Relaxed structures: Fm-3m NbN(100) on P42/mnm TaO2(110)

10 cells of NbN(100) on 5 of TaO2(110), with [01-3] along [1-10]; the film is strained by +2.4% and +0.5% in the plane and −0.3% along its normal. The learned potential PET-MAD placed the film on the substrate, for up to three pairs of terminations. DFT then relaxed up to 6 Å on each side of the interface, with the rest of the substrate held and the rest of the film rigid, and the same atoms of each slab alone.

The strained slab of Fm-3m NbN(100) alone (60 N and 60 Nb atoms), relaxed in r2SCAN+rVV10:
120
Lattice="0 6.9976 0 -14.267 0 0 0 0 25.6" pbc="T T F"
N -7.208 5.107 7.044
N -3.025 6.49 7.141
N -12.984 0.838 7.238
N -1.488 2.341 7.214
N -11.457 3.707 7.161
N -4.362 3.661 7.175
N -10.076 6.537 7.221
N -5.824 0.908 7.346
N -0.12 5.081 7.334
N -8.656 2.275 7.373
Nb -7.894 0.124 7.509
Nb -0.905 0.203 7.533
Nb -10.93 1.65 7.531
Nb -3.537 1.587 7.517
Nb -13.572 2.958 7.542
Nb -6.502 3.089 7.522
Nb -9.268 4.436 7.514
Nb -2.249 4.457 7.513
Nb -12.145 5.742 7.519
Nb -5.138 5.754 7.508
Nb -7.306 5.072 9.403
Nb -12.853 0.927 9.532
Nb -1.68 2.3 9.5
Nb -4.367 3.625 9.47
Nb -11.6 3.702 9.477
Nb -10.242 6.418 9.485
Nb -2.948 6.49 9.452
N -8.104 0.076 9.562
N -0.769 0.249 9.583
Nb -6.007 0.912 9.593
N -3.817 1.508 9.595
N -10.693 1.617 9.586
Nb -8.523 2.192 9.59
N -13.788 2.975 9.594
N -6.5 3.05 9.622
N -9.396 4.307 9.582
N -2.328 4.385 9.615
Nb -0.214 5.093 9.593
N -12.399 5.784 9.602
N -5.127 5.796 9.566
N -7.336 5.123 11.639
Nb -7.897 0.265 11.748
N -13.098 0.753 11.718
N -1.474 2.335 11.717
N -4.203 3.633 11.701
N -11.477 3.758 11.687
N -3.126 6.444 11.669
N -9.984 6.723 11.683
Nb -0.947 0.096 11.769
N -5.737 0.891 11.774
Nb -3.514 1.528 11.81
Nb -11.012 1.657 11.783
N -8.714 2.371 11.783
Nb -13.475 2.885 11.768
Nb -6.4 3.154 11.818
Nb -9.486 4.616 11.787
Nb -2.098 4.56 11.802
N -14.202 5.066 11.763
Nb -5.193 5.574 11.794
Nb -12.001 5.837 11.812
N -7.997 0.176 13.917
N -0.863 0.176 13.917
Nb -12.99 0.876 13.917
Nb -5.857 0.876 13.917
N -10.85 1.575 13.917
N -3.717 1.575 13.917
Nb -8.71 2.275 13.917
Nb -1.577 2.275 13.917
N -13.703 2.975 13.917
N -6.57 2.975 13.917
Nb -11.563 3.675 13.917
Nb -4.43 3.675 13.917
N -9.423 4.374 13.917
N -2.29 4.374 13.917
Nb -7.283 5.074 13.917
Nb -0.15 5.074 13.917
N -12.277 5.774 13.917
N -5.143 5.774 13.917
Nb -10.137 6.474 13.917
Nb -3.003 6.474 13.917
N -12.977 0.886 16.073
N -5.844 0.886 16.073
N -8.697 2.285 16.073
N -1.564 2.285 16.073
N -11.55 3.685 16.073
N -4.417 3.685 16.073
N -7.27 5.084 16.073
N -0.137 5.084 16.073
N -10.124 6.484 16.073
N -2.99 6.484 16.073
Nb -7.985 0.187 16.241
Nb -0.852 0.187 16.241
Nb -10.839 1.586 16.241
Nb -3.705 1.586 16.241
Nb -13.692 2.986 16.241
Nb -6.559 2.986 16.241
Nb -9.412 4.385 16.241
Nb -2.279 4.385 16.241
Nb -12.265 5.785 16.241
Nb -5.132 5.785 16.241
Nb -12.99 0.882 18.161
Nb -5.857 0.882 18.161
Nb -8.71 2.282 18.161
Nb -1.577 2.282 18.161
Nb -11.563 3.681 18.161
Nb -4.43 3.681 18.161
Nb -7.283 5.08 18.161
Nb -0.15 5.08 18.161
Nb -10.137 6.48 18.161
Nb -3.003 6.48 18.161
N -7.994 0.181 18.431
N -0.86 0.181 18.431
N -10.847 1.581 18.431
N -3.713 1.581 18.431
N -13.7 2.98 18.431
N -6.567 2.98 18.431
N -9.42 4.38 18.431
N -2.287 4.38 18.431
N -12.274 5.779 18.431
N -5.14 5.779 18.431
